Relaxed structures from a DFT study of an ordered alloy with Al on 1 of 8 Ga sites in GaAs (F-43m); neutral Ga7AlAs8 cell of symmetry F-43m, in tension along [111]

They can include metastable forms, forms that only their symmetry keeps from distorting, and reference structures, such as a clean host or a free molecule. Many lattices were held, and may come from another functional.

The crystal with its guest (Ga7AlAs8), relaxed in r2SCAN with the lattice free:
{"group": "F-43m", "cell": {"a": 11.342}, "sites": [["Al", "4a", 0, 0, 0], ["As", "16e", 0.1248, 0.1248, 0.1248], ["As", "16e", 0.125, 0.125, 0.625], ["Ga", "4b", 0, 0, 0.5], ["Ga", "24g", 0.0002, 0.25, 0.25]]}

The crystal with its guest (Ga7AlAs8), relaxed in r2SCAN with its tensile strain held at 1% and its other strains free:
{"group": "R3m", "cell": {"a": 8.006, "c": 19.841}, "sites": [["Al", "3a", 0, 0, 0.0003], ["As", "3a", 0, 0, 0.1246], ["As", "3a", 0, 0, 0.6248], ["As", "9b", 0.0006, 0.5003, 0.6248], ["As", "9b", "1/6", 0.3333, 0.4581], ["Ga", "3a", 0, 0, 0.5002], ["Ga", "9b", 0.0003, 0.5002, 0.0001], ["Ga", "9b", 0.1668, 0.3336, 0.8336]]}

The crystal with its guest (Ga7AlAs8), relaxed in r2SCAN with its tensile strain held at 2.5% and its other strains free:
{"group": "R3m", "cell": {"a": 7.987, "c": 20.136}, "sites": [["Al", "3a", 0, 0, 0.9993], ["As", "3a", 0, 0, 0.3756], ["As", "3a", 0, 0, 0.8757], ["As", "9b", 0, 0.5, 0.8756], ["As", "9b", 0.167, 0.334, 0.7088], ["Ga", "3a", 0, 0, 0.4995], ["Ga", "9b", 0.0002, 0.5001, 0.4994], ["Ga", "9b", 0.1668, 0.3337, 0.3329]]}

The crystal with its guest (Ga7AlAs8), relaxed in r2SCAN with its tensile strain held at 5% and its other strains free:
{"group": "R3m", "cell": {"a": 7.958, "c": 20.627}, "sites": [["Al", "3a", 0, 0, 0.9988], ["As", "3a", 0, 0, 0.3759], ["As", "3a", 0, 0, 0.876], ["As", "9b", 0.1667, 0.3333, 0.2093], ["As", "9b", 0.1671, 0.3342, 0.7093], ["Ga", "3a", 0, 0, 0.4991], ["Ga", "9b", 0.0001, 0.5001, 0.499], ["Ga", "9b", 0.1668, 0.3337, 0.3326]]}

The crystal with its guest (Ga7AlAs8), relaxed in r2SCAN with its tensile strain held at 7.5% and its other strains free:
{"group": "R3m", "cell": {"a": 7.937, "c": 21.118}, "sites": [["Al", "3a", 0, 0, 0.9985], ["As", "3a", 0, 0, 0.3759], ["As", "3a", 0, 0, 0.8764], ["As", "9b", 0.1667, 0.3335, 0.2094], ["As", "9b", 0.1672, 0.3343, 0.7095], ["Ga", "3a", 0, 0, 0.4987], ["Ga", "9b", 0.0001, 0.5, 0.4988], ["Ga", "9b", 0.167, 0.3339, 0.3323]]}

The crystal with its guest (Ga7AlAs8), relaxed in r2SCAN with its tensile strain held at 10% and its other strains free:
{"group": "R3m", "cell": {"a": 7.92, "c": 21.609}, "sites": [["Al", "3a", 0, 0, 0.9981], ["As", "3a", 0, 0, 0.3761], ["As", "3a", 0, 0, 0.8762], ["As", "9b", 0.1667, 0.3335, 0.2094], ["As", "9b", 0.1673, 0.3346, 0.7096], ["Ga", "3a", 0, 0, 0.4988], ["Ga", "9b", 0.1668, 0.3335, 0.8322], ["Ga", "9b", 0.1669, 0.3338, 0.3324]]}

The crystal with its guest (Ga7AlAs8), relaxed in r2SCAN with its tensile strain held at 12.5% and its other strains free:
{"group": "R3m", "cell": {"a": 7.911, "c": 22.1}, "sites": [["Al", "3a", 0, 0, 0.0023], ["As", "3a", 0, 0, 0.1243], ["As", "3a", 0, 0, 0.624], ["As", "9b", 0.0001, 0.5, 0.1241], ["As", "9b", 0.0019, 0.501, 0.6241], ["Ga", "3a", 0, 0, 0.5008], ["Ga", "9b", 0.0006, 0.5003, 0.501], ["Ga", "9b", 0.0006, 0.5003, 0.0003]]}

The crystal with its guest (Ga7AlAs8), relaxed in r2SCAN with its tensile strain held at 17.5% and its other strains free:
{"group": "R3m", "cell": {"a": 7.91, "c": 23.083}, "sites": [["Al", "3a", 0, 0, 0.997], ["As", "3a", 0, 0, 0.3749], ["As", "3a", 0, 0, 0.8745], ["As", "9b", 0.167, 0.3339, 0.2075], ["As", "9b", 0.1685, 0.337, 0.7077], ["Ga", "3a", 0, 0, 0.5002], ["Ga", "9b", 0.1672, 0.3345, 0.3354], ["Ga", "9b", 0.1675, 0.3349, 0.8339]]}

The crystal with its guest (Ga7AlAs8), relaxed in r2SCAN with its tensile strain held at 15% and its other strains free:
{"group": "R3m", "cell": {"a": 7.908, "c": 22.591}, "sites": [["Al", "3a", 0, 0, 0.9973], ["As", "3a", 0, 0, 0.3754], ["As", "3a", 0, 0, 0.8753], ["As", "9b", 0.1669, 0.3338, 0.2086], ["As", "9b", 0.1681, 0.3361, 0.7086], ["Ga", "3a", 0, 0, 0.4993], ["Ga", "9b", 0.1672, 0.3344, 0.334], ["Ga", "9b", 0.1672, 0.3344, 0.8331]]}

The crystal with its guest (Ga7AlAs8), relaxed in PBEsol with the lattice free:
{"group": "F-43m", "cell": {"a": 11.327}, "sites": [["Al", "4b", 0, 0, 0.5], ["As", "16e", 0.125, 0.125, 0.625], ["As", "16e", 0.125, 0.125, 0.125], ["Ga", "4a", 0, 0, 0], ["Ga", "24g", 0.0002, 0.25, 0.75]]}

The crystal with its guest (Ga7AlAs8), relaxed in PBEsol with its tensile strain held at 1% and its other strains free:
{"group": "R3m", "cell": {"a": 7.995, "c": 19.815}, "sites": [["Al", "3a", 0, 0, 0.0003], ["As", "3a", 0, 0, 0.1248], ["As", "3a", 0, 0, 0.6247], ["As", "9b", 0, 0.5, 0.1247], ["As", "9b", 0.0002, 0.5001, 0.6247], ["Ga", "3a", 0, 0, 0.5003], ["Ga", "9b", 0.0002, 0.5001, 0.0002], ["Ga", "9b", 0.1668, 0.3335, 0.8337]]}

The crystal with its guest (Ga7AlAs8), relaxed in PBEsol with its tensile strain held at 2.5% and its other strains free:
{"group": "R3m", "cell": {"a": 7.973, "c": 20.109}, "sites": [["Al", "3a", 0, 0, 0.0008], ["As", "3a", 0, 0, 0.1244], ["As", "3a", 0, 0, 0.6244], ["As", "9b", 0, 0.5, 0.1244], ["As", "9b", 0.0003, 0.5001, 0.6244], ["Ga", "3a", 0, 0, 0.5006], ["Ga", "9b", 0.0003, 0.5001, 0.0005], ["Ga", "9b", 0.1667, 0.3335, 0.834]]}

The crystal with its guest (Ga7AlAs8), relaxed in PBEsol with its tensile strain held at 5% and its other strains free:
{"group": "R3m", "cell": {"a": 7.944, "c": 20.6}, "sites": [["Al", "3a", 0, 0, 0.0014], ["As", "3a", 0, 0, 0.1241], ["As", "3a", 0, 0, 0.624], ["As", "9b", 0, 0.5, 0.124], ["As", "9b", 0.0005, 0.5003, 0.6239], ["Ga", "3a", 0, 0, 0.501], ["Ga", "9b", 0.0003, 0.5002, 0.0009], ["Ga", "9b", 0.1667, 0.3334, 0.8344]]}

The crystal with its guest (Ga7AlAs8), relaxed in PBEsol with its tensile strain held at 7.5% and its other strains free:
{"group": "R3m", "cell": {"a": 7.92, "c": 21.09}, "sites": [["Al", "3a", 0, 0, 0.9981], ["As", "3a", 0, 0, 0.3763], ["As", "3a", 0, 0, 0.8761], ["As", "9b", 0.1667, 0.3334, 0.2097], ["As", "9b", 0.1671, 0.3342, 0.7097], ["Ga", "3a", 0, 0, 0.4987], ["Ga", "9b", 0.1668, 0.3335, 0.8319], ["Ga", "9b", 0.1669, 0.3337, 0.3323]]}

The crystal with its guest (Ga7AlAs8), relaxed in PBEsol with its tensile strain held at 10% and its other strains free:
{"group": "R3m", "cell": {"a": 7.904, "c": 21.581}, "sites": [["Al", "3a", 0, 0, 0.0022], ["As", "3a", 0, 0, 0.1238], ["As", "3a", 0, 0, 0.6237], ["As", "9b", 0.0001, 0.5, 0.1236], ["As", "9b", 0.0012, 0.5006, 0.6235], ["Ga", "3a", 0, 0, 0.5015], ["Ga", "9b", 0.0003, 0.5002, 0.5015], ["Ga", "9b", 0.0005, 0.5002, 0.001]]}

The crystal with its guest (Ga7AlAs8), relaxed in PBEsol with its tensile strain held at 12.5% and its other strains free:
{"group": "R3m", "cell": {"a": 7.89, "c": 22.071}, "sites": [["Al", "3a", 0, 0, 0.0026], ["As", "3a", 0, 0, 0.1242], ["As", "3a", 0, 0, 0.6237], ["As", "9b", 0.0001, 0.5001, 0.1237], ["As", "9b", 0.0017, 0.5008, 0.6237], ["Ga", "3a", 0, 0, 0.5012], ["Ga", "9b", 0.0006, 0.5003, 0.0007], ["Ga", "9b", 0.0007, 0.5003, 0.5013]]}

The crystal with its guest (Ga7AlAs8), relaxed in PBEsol with its tensile strain held at 15% and its other strains free:
{"group": "R3m", "cell": {"a": 7.885, "c": 22.562}, "sites": [["Al", "3a", 0, 0, 0.0029], ["As", "3a", 0, 0, 0.1246], ["As", "3a", 0, 0, 0.624], ["As", "9b", 0.0002, 0.5001, 0.1243], ["As", "9b", 0.0024, 0.5012, 0.6241], ["Ga", "3a", 0, 0, 0.5008], ["Ga", "9b", 0.0008, 0.5004, 0], ["Ga", "9b", 0.001, 0.5005, 0.5008]]}

The crystal with its guest (Ga7AlAs8), relaxed in PBEsol with its tensile strain held at 17.5% and its other strains free:
{"group": "R3m", "cell": {"a": 7.885, "c": 23.052}, "sites": [["Al", "3a", 0, 0, 0.9966], ["As", "3a", 0, 0, 0.3753], ["As", "3a", 0, 0, 0.8748], ["As", "9b", 0.1669, 0.3339, 0.2083], ["As", "9b", 0.1684, 0.3369, 0.7084], ["Ga", "3a", 0, 0, 0.4996], ["Ga", "9b", 0.1673, 0.3346, 0.3346], ["Ga", "9b", 0.1675, 0.3349, 0.8333]]}

The crystal with its guest (Ga7AlAs8), relaxed in PBEsol with its tensile strain held at 20% and its other strains free:
{"group": "R3m", "cell": {"a": 7.893, "c": 23.542}, "sites": [["Al", "3a", 0, 0, 0.9928], ["As", "3a", 0, 0, 0.3751], ["As", "3a", 0, 0, 0.8742], ["As", "9b", 0.1686, 0.3371, 0.2065], ["As", "9b", 0.171, 0.342, 0.7068], ["Ga", "3a", 0, 0, 0.4973], ["Ga", "9b", 0.1684, 0.3368, 0.3382], ["Ga", "9b", 0.1688, 0.3375, 0.8354]]}

The crystal with its guest (Ga7AlAs8), relaxed in PBEsol with its tensile strain held at 16.15% and its other strains free:
{"group": "R3m", "cell": {"a": 7.883, "c": 22.787}, "sites": [["Al", "3a", 0, 0, 0.0034], ["As", "3a", 0, 0, 0.1248], ["As", "3a", 0, 0, 0.6243], ["As", "9b", 0.0005, 0.5003, 0.1246], ["As", "9b", 0.0032, 0.5016, 0.6245], ["Ga", "3a", 0, 0, 0.5008], ["Ga", "9b", 0.0012, 0.5006, 0.9993], ["Ga", "9b", 0.0015, 0.5007, 0.5005]]}

The crystal with its guest (Ga7AlAs8), relaxed in RPBE with the lattice free:
{"group": "F-43m", "cell": {"a": 11.6}, "sites": [["Al", "4d", 0.25, 0.25, 0.75], ["As", "16e", 0.125, 0.125, 0.125], ["As", "16e", 0.1255, 0.1255, 0.6255], ["Ga", "4c", 0.25, 0.25, 0.25], ["Ga", "24f", 0, 0, 0.2502]]}

The crystal with its guest (Ga7AlAs8), relaxed in RPBE with its tensile strain held at 1% and its other strains free:
{"group": "R3m", "cell": {"a": 8.19, "c": 20.293}, "sites": [["Al", "3a", 0, 0, 0.9997], ["As", "3a", 0, 0, 0.3752], ["As", "3a", 0, 0, 0.8757], ["As", "9b", 0.1667, 0.3334, 0.2085], ["As", "9b", 0.1674, 0.3348, 0.7084], ["Ga", "3a", 0, 0, 0.4998], ["Ga", "9b", 0.0002, 0.5001, 0.4997], ["Ga", "9b", 0.1668, 0.3336, 0.3332]]}

The crystal with its guest (Ga7AlAs8), relaxed in RPBE with its tensile strain held at 2.5% and its other strains free:
{"group": "R3m", "cell": {"a": 8.173, "c": 20.595}, "sites": [["Al", "3a", 0, 0, 0.0006], ["As", "3a", 0, 0, 0.124], ["As", "3a", 0, 0, 0.6245], ["As", "9b", 0, 0.5, 0.1245], ["As", "9b", 0.0016, 0.5008, 0.6247], ["Ga", "3a", 0, 0, 0.5005], ["Ga", "9b", 0.0002, 0.5001, 0.0004], ["Ga", "9b", 0.1667, 0.3335, 0.8339]]}

The crystal with its guest (Ga7AlAs8), relaxed in RPBE with its tensile strain held at 5% and its other strains free:
{"group": "R3m", "cell": {"a": 8.15, "c": 21.097}, "sites": [["Al", "3a", 0, 0, 0.9989], ["As", "3a", 0, 0, 0.3758], ["As", "3a", 0, 0, 0.8763], ["As", "9b", 0.1667, 0.3334, 0.2092], ["As", "9b", 0.1676, 0.3352, 0.709], ["Ga", "3a", 0, 0, 0.4992], ["Ga", "9b", 0.1667, 0.3334, 0.8325], ["Ga", "9b", 0.1668, 0.3337, 0.3327]]}

The crystal with its guest (Ga7AlAs8), relaxed in RPBE with its tensile strain held at 7.5% and its other strains free:
{"group": "R3m", "cell": {"a": 8.129, "c": 21.599}, "sites": [["Al", "3a", 0, 0, 0.9985], ["As", "3a", 0, 0, 0.3759], ["As", "3a", 0, 0, 0.8764], ["As", "9b", 0.1667, 0.3335, 0.2093], ["As", "9b", 0.1677, 0.3354, 0.7091], ["Ga", "3a", 0, 0, 0.499], ["Ga", "9b", 0.1667, 0.3335, 0.8324], ["Ga", "9b", 0.1669, 0.3337, 0.3326]]}

The crystal with its guest (Ga7AlAs8), relaxed in RPBE with its tensile strain held at 10% and its other strains free:
{"group": "R3m", "cell": {"a": 8.116, "c": 22.101}, "sites": [["Al", "3a", 0, 0, 0.0018], ["As", "3a", 0, 0, 0.1237], ["As", "3a", 0, 0, 0.6241], ["As", "9b", 0.0002, 0.5001, 0.1241], ["As", "9b", 0.0025, 0.5012, 0.6243], ["Ga", "3a", 0, 0, 0.501], ["Ga", "9b", 0.0004, 0.5002, 0.5008], ["Ga", "9b", 0.0005, 0.5002, 0.0005]]}

The crystal with its guest (Ga7AlAs8), relaxed in RPBE with its tensile strain held at 12.5% and its other strains free:
{"group": "R3m", "cell": {"a": 8.105, "c": 22.604}, "sites": [["Al", "3a", 0, 0, 0.002], ["As", "3a", 0, 0, 0.124], ["As", "3a", 0, 0, 0.6245], ["As", "9b", 0.0004, 0.5002, 0.1245], ["As", "9b", 0.003, 0.5015, 0.6248], ["Ga", "3a", 0, 0, 0.5007], ["Ga", "9b", 0.0007, 0.5003, 0], ["Ga", "9b", 0.0008, 0.5004, 0.5004]]}

The crystal with its guest (Ga7AlAs8), relaxed in RPBE with its tensile strain held at 17.5% and its other strains free:
{"group": "R3m", "cell": {"a": 8.109, "c": 23.608}, "sites": [["Al", "3a", 0, 0, 0.0046], ["As", "3a", 0, 0, 0.1249], ["As", "3a", 0, 0, 0.6258], ["As", "9b", 0.0027, 0.5014, 0.1266], ["As", "9b", 0.0065, 0.5033, 0.6271], ["Ga", "3a", 0, 0, 0.5014], ["Ga", "9b", 0.0025, 0.5013, 0.9967], ["Ga", "9b", 0.0027, 0.5014, 0.4975]]}

The crystal with its guest (Ga7AlAs8), relaxed in RPBE with its tensile strain held at 16.25% and its other strains free:
{"group": "R3m", "cell": {"a": 8.102, "c": 23.357}, "sites": [["Al", "3a", 0, 0, 0.9971], ["As", "3a", 0, 0, 0.3745], ["As", "3a", 0, 0, 0.875], ["As", "9b", 0.1672, 0.3345, 0.2077], ["As", "9b", 0.169, 0.338, 0.7072], ["Ga", "3a", 0, 0, 0.4998], ["Ga", "9b", 0.1674, 0.3347, 0.3352], ["Ga", "9b", 0.1676, 0.3352, 0.8345]]}

The crystal with its guest (Ga7AlAs8), relaxed in RPBE with its tensile strain held at 15% and its other strains free:
{"group": "R3m", "cell": {"a": 8.105, "c": 23.106}, "sites": [["Al", "3a", 0, 0, 0.9971], ["As", "3a", 0, 0, 0.3749], ["As", "3a", 0, 0, 0.8755], ["As", "9b", 0.1672, 0.3344, 0.2081], ["As", "9b", 0.1688, 0.3376, 0.7077], ["Ga", "3a", 0, 0, 0.4993], ["Ga", "9b", 0.1674, 0.3347, 0.3346], ["Ga", "9b", 0.1675, 0.3349, 0.834]]}

The crystal with its guest (Ga7AlAs8), relaxed in RPBE with its tensile strain held at 14.19% and its other strains free:
{"group": "R3m", "cell": {"a": 8.106, "c": 22.943}, "sites": [["Al", "3a", 0, 0, 0.0027], ["As", "3a", 0, 0, 0.1243], ["As", "3a", 0, 0, 0.6249], ["As", "9b", 0.001, 0.5005, 0.1249], ["As", "9b", 0.0039, 0.502, 0.6253], ["Ga", "3a", 0, 0, 0.5009], ["Ga", "9b", 0.0013, 0.5007, 0.9992], ["Ga", "9b", 0.0014, 0.5007, 0.4996]]}
